Relaxed structures: P42/nmc ZrO2(101) on Pnma CaSc2O4(100)

3 cells of ZrO2(101) on 2 of CaSc2O4(100), with [10-1] along [010]; the film is strained by +2.9% and −0.7% in the plane and −0.9% along its normal. The learned potential PET-MAD placed the film on the substrate, for up to three pairs of terminations. DFT then relaxed up to 6 Å on each side of the interface, with the rest of the substrate held and the rest of the film rigid, and the same atoms of each slab alone.

The interface (16 Ca, 148 O, 32 Sc and 42 Zr atoms), relaxed in r2SCAN+rVV10:
238
Lattice="6.2789 0 0 0 11.1033 0 0 0 53.76" pbc="T T F"
Ca 2.359 9.276 7.371
Ca 5.499 9.276 7.371
O 0.787 7.644 7.509
O 3.926 7.644 7.509
O 0.787 10.876 8.073
O 3.926 10.876 8.073
O 2.355 4.758 8.679
O 5.495 4.758 8.679
Sc 2.355 6.735 8.668
Sc 5.494 6.735 8.668
Sc 2.354 1.167 8.777
Sc 5.494 1.167 8.777
O 0.785 2.292 9.244
O 3.924 2.292 9.244
O 2.356 8.765 9.634
O 5.496 8.765 9.634
Sc 0.786 4.314 9.873
Sc 3.926 4.314 9.873
O 0.788 6.429 10.127
O 3.927 6.429 10.127
Sc 0.787 9.883 10.221
Sc 3.926 9.883 10.221
O 2.355 0.263 10.549
O 5.495 0.263 10.549
O 2.354 3.622 11.348
O 5.494 3.622 11.348
Ca 0.784 1.822 11.714
Ca 3.923 1.822 11.714
Ca 2.356 7.175 11.75
Ca 5.496 7.175 11.75
O 0.785 9.201 12.137
O 3.924 9.201 12.137
O 0.785 5.813 12.911
O 3.924 5.813 12.911
O 2.355 0.845 13.329
O 5.494 0.845 13.329
Sc 2.355 4.363 13.329
Sc 5.494 4.363 13.329
Sc 2.355 9.858 13.415
Sc 5.494 9.858 13.415
O 0.785 3.153 13.887
O 3.924 3.153 13.887
O 2.355 7.95 14.279
O 5.494 7.95 14.279
Sc 0.785 1.245 14.751
Sc 3.924 1.245 14.751
Sc 0.785 6.74 14.837
Sc 3.924 6.74 14.837
O 0.785 10.259 14.838
O 3.924 10.259 14.838
O 2.355 5.29 15.255
O 5.494 5.29 15.255
O 2.355 1.916 16.045
O 5.494 1.916 16.045
Ca 0.785 3.852 16.385
Ca 3.924 3.852 16.385
Ca 2.355 9.404 16.492
Ca 5.494 9.404 16.492
O 0.785 7.467 16.832
O 3.924 7.467 16.832
O 0.785 10.842 17.622
O 3.924 10.842 17.622
Sc 2.355 1.189 18.04
Sc 5.494 1.189 18.04
O 2.355 4.707 18.04
O 5.494 4.707 18.04
Sc 2.355 6.797 18.126
Sc 5.494 6.797 18.126
O 0.785 2.398 18.598
O 3.924 2.398 18.598
O 2.355 8.705 18.99
O 5.494 8.705 18.99
Sc 0.785 4.306 19.462
Sc 3.924 4.306 19.462
O 0.785 6.396 19.548
O 3.924 6.396 19.548
Sc 0.785 9.915 19.548
Sc 3.924 9.915 19.548
O 2.355 0.261 19.966
O 5.494 0.261 19.966
O 2.359 3.619 20.732
O 5.485 3.621 20.736
Ca 3.939 1.64 21.092
Ca 0.793 1.667 21.099
Ca 2.36 7.328 21.164
Ca 5.471 7.343 21.16
O 0.781 9.173 21.538
O 3.937 9.19 21.537
O 0.756 5.815 22.245
O 3.914 5.799 22.355
Sc 2.36 4.356 22.65
Sc 5.463 4.373 22.653
O 2.418 0.887 22.774
O 5.537 0.875 22.797
Sc 2.397 9.828 22.958
Sc 5.507 9.83 23.007
O 0.77 3.132 23.23
O 3.947 3.197 23.353
O 2.357 7.857 23.606
O 5.452 7.868 23.668
Sc 0.767 6.724 24.03
Sc 0.871 1.101 24.137
Sc 3.992 1.206 24.195
O 0.832 10.262 24.188
O 3.923 10.338 24.195
Sc 3.894 6.805 24.302
O 2.183 5.29 24.541
O 5.55 5.274 24.65
Ca 0.738 3.749 25.366
Ca 3.772 4.143 25.538
O 5.698 1.433 25.636
O 2.465 2.17 25.593
O 3.771 6.481 26.427
O 4.637 9.867 27.018
O 1.647 0.414 27.33
O 1.565 8.293 27.34
O 4.486 3.084 27.357
O 1.696 4.336 27.403
Zr 5.762 0.696 27.531
Zr 2.535 2.261 27.783
Zr 2.501 6.337 27.927
Zr 2.771 9.876 27.877
Zr 5.793 8.369 28.057
Zr 5.828 4.34 28.299
O 0.201 6.318 28.298
O 0.396 2.361 28.544
O 3.943 0.779 28.639
O 3.848 8.061 28.757
O 0.103 10.141 28.773
O 3.995 5.049 28.931
O 2.569 2.687 29.896
O 2.504 10.002 29.908
O 2.303 6.486 30.029
O 6.016 8.155 30.226
O 6.1 4.4 30.297
O 5.98 0.79 30.612
Zr 3.863 0.801 30.814
Zr 0.617 10.038 30.848
Zr 0.728 2.509 30.88
Zr 3.716 4.474 30.884
Zr 0.531 6.353 30.895
Zr 3.702 8.172 30.858
O 4.556 9.994 31.436
O 4.558 2.674 31.471
O 4.569 6.337 31.456
O 1.96 0.818 31.705
O 1.881 4.488 31.743
O 1.848 8.267 31.756
O 0.474 2.651 32.915
O 0.474 6.353 32.915
O 0.474 10.054 32.915
O 4.051 0.794 33.217
O 4.051 4.495 33.217
O 4.051 8.196 33.217
Zr 1.761 0.798 33.802
Zr 4.878 2.646 33.785
Zr 1.761 4.499 33.802
Zr 4.878 6.347 33.785
Zr 1.761 8.2 33.802
Zr 4.878 10.048 33.785
O 2.582 2.65 34.375
O 2.582 6.351 34.375
O 2.582 10.052 34.375
O 6.164 0.794 34.671
O 6.164 4.495 34.671
O 6.164 8.197 34.671
O 4.722 2.651 35.846
O 4.722 6.353 35.846
O 4.722 10.054 35.846
O 2.02 0.794 36.148
O 2.02 4.495 36.148
O 2.02 8.196 36.148
Zr 6.01 0.798 36.733
Zr 2.848 2.646 36.716
Zr 6.01 4.499 36.733
Zr 2.848 6.347 36.716
Zr 6.01 8.2 36.733
Zr 2.848 10.048 36.716
O 0.552 2.65 37.306
O 0.552 6.351 37.306
O 0.552 10.052 37.306
O 4.133 0.794 37.602
O 4.133 4.495 37.602
O 4.133 8.197 37.602
O 2.691 2.651 38.777
O 2.691 6.353 38.777
O 2.691 10.054 38.777
O 6.268 0.794 39.079
O 6.268 4.495 39.079
O 6.268 8.196 39.079
Zr 0.817 2.646 39.647
Zr 0.817 6.347 39.647
Zr 0.817 10.048 39.647
Zr 3.979 0.798 39.664
Zr 3.979 4.499 39.664
Zr 3.979 8.2 39.664
O 4.8 2.65 40.237
O 4.8 6.351 40.237
O 4.8 10.052 40.237
O 2.103 0.794 40.533
O 2.103 4.495 40.533
O 2.103 8.197 40.533
O 0.672 2.535 41.698
O 0.672 6.236 41.698
O 0.672 9.937 41.698
O 4.266 0.852 42
O 4.266 4.553 42
O 4.266 8.254 42
Zr 1.982 0.945 42.603
Zr 5.091 2.735 42.559
Zr 1.982 4.646 42.603
Zr 5.091 6.436 42.559
Zr 1.982 8.347 42.603
Zr 5.091 10.137 42.559
O 2.819 2.767 43.162
O 2.819 6.468 43.162
O 2.819 10.169 43.162
O 0.141 0.617 43.49
O 0.141 4.318 43.49
O 0.141 8.019 43.49
O 4.945 2.422 44.576
O 4.945 6.123 44.576
O 4.945 9.824 44.576
O 2.324 0.93 44.845
O 2.324 4.631 44.845
O 2.324 8.332 44.845
Zr 3.098 2.876 45.408
Zr 3.098 6.577 45.408
Zr 3.098 10.278 45.408
Zr 6.22 0.829 45.528
Zr 6.22 4.53 45.528
Zr 6.22 8.231 45.528
O 0.909 2.7 46.094
O 0.909 6.401 46.094
O 0.909 10.102 46.094
O 4.419 0.478 46.402
O 4.419 4.179 46.402
O 4.419 7.88 46.402

The strained slab of P42/nmc ZrO2(101) alone (84 O and 42 Zr atoms), relaxed in r2SCAN+rVV10:
126
Lattice="6.2789 0 0 0 11.1033 0 0 0 33.6" pbc="T T F"
O 4.449 2.953 7.137
O 4.448 6.652 7.142
O 4.445 10.361 7.139
O 1.676 0.752 7.444
O 1.675 4.452 7.442
O 1.676 8.151 7.443
Zr 2.653 2.62 8.009
Zr 2.649 6.317 8.007
Zr 2.649 10.021 8.007
Zr 5.769 0.582 8.123
Zr 5.769 4.282 8.123
Zr 5.77 7.982 8.125
O 0.267 2.525 8.686
O 0.269 6.224 8.686
O 0.267 9.926 8.683
O 3.905 1.002 8.947
O 3.901 4.692 8.945
O 3.906 8.404 8.947
O 2.458 6.499 10.048
O 2.456 10.202 10.049
O 2.455 2.798 10.052
O 6.036 0.69 10.358
O 6.036 4.392 10.359
O 6.037 8.093 10.358
Zr 0.602 2.52 10.925
Zr 0.604 6.221 10.925
Zr 0.603 9.924 10.925
Zr 3.766 0.728 10.97
Zr 3.767 4.429 10.97
Zr 3.767 8.13 10.969
O 4.596 2.601 11.53
O 4.597 6.303 11.529
O 4.596 10.004 11.529
O 1.895 0.882 11.821
O 1.896 4.585 11.821
O 1.896 8.285 11.82
O 0.477 2.65 12.993
O 0.477 6.351 12.993
O 0.477 10.052 12.993
O 4.054 0.792 13.296
O 4.054 4.493 13.296
O 4.054 8.194 13.296
Zr 1.765 0.796 13.881
Zr 4.882 2.644 13.864
Zr 1.765 4.497 13.881
Zr 4.882 6.345 13.864
Zr 1.765 8.198 13.881
Zr 4.882 10.046 13.864
O 2.586 2.648 14.454
O 2.586 6.349 14.454
O 2.586 10.05 14.454
O 6.168 0.792 14.75
O 6.168 4.494 14.75
O 6.168 8.195 14.75
O 4.726 2.65 15.924
O 4.726 6.351 15.924
O 4.726 10.052 15.924
O 2.024 0.792 16.227
O 2.024 4.493 16.227
O 2.024 8.194 16.227
Zr 6.013 0.796 16.811
Zr 2.852 2.644 16.795
Zr 6.013 4.497 16.811
Zr 2.852 6.345 16.795
Zr 6.013 8.198 16.811
Zr 2.852 10.046 16.795
O 0.555 2.648 17.384
O 0.555 6.349 17.384
O 0.555 10.05 17.384
O 4.137 0.792 17.681
O 4.137 4.494 17.681
O 4.137 8.195 17.681
O 2.695 2.65 18.855
O 2.695 6.351 18.855
O 2.695 10.052 18.855
O 6.272 0.792 19.157
O 6.272 4.493 19.157
O 6.272 8.194 19.157
Zr 3.983 0.796 19.742
Zr 0.821 2.644 19.726
Zr 3.983 4.497 19.742
Zr 0.821 6.345 19.726
Zr 3.983 8.198 19.742
Zr 0.821 10.046 19.726
O 4.804 2.648 20.315
O 4.804 6.349 20.315
O 4.804 10.05 20.315
O 2.107 0.792 20.611
O 2.107 4.494 20.611
O 2.107 8.195 20.611
O 0.675 2.533 21.777
O 0.675 6.234 21.777
O 0.675 9.935 21.777
O 4.269 0.85 22.079
O 4.269 4.551 22.079
O 4.269 8.252 22.079
Zr 5.094 2.733 22.637
Zr 5.094 6.434 22.637
Zr 5.094 10.135 22.637
Zr 1.985 0.943 22.681
Zr 1.985 4.644 22.681
Zr 1.985 8.345 22.681
O 2.823 2.765 23.241
O 2.823 6.466 23.241
O 2.823 10.167 23.241
O 0.145 0.615 23.569
O 0.145 4.316 23.569
O 0.145 8.018 23.569
O 4.949 2.42 24.655
O 4.949 6.121 24.655
O 4.949 9.822 24.655
O 2.328 0.928 24.924
O 2.328 4.629 24.924
O 2.328 8.33 24.924
Zr 3.102 2.874 25.486
Zr 3.102 6.575 25.486
Zr 3.102 10.276 25.486
Zr 6.224 0.827 25.606
Zr 6.224 4.528 25.606
Zr 6.224 8.229 25.606
O 0.913 2.698 26.173
O 0.913 6.399 26.173
O 0.913 10.1 26.173
O 4.423 0.476 26.48
O 4.423 4.177 26.48
O 4.423 7.878 26.48
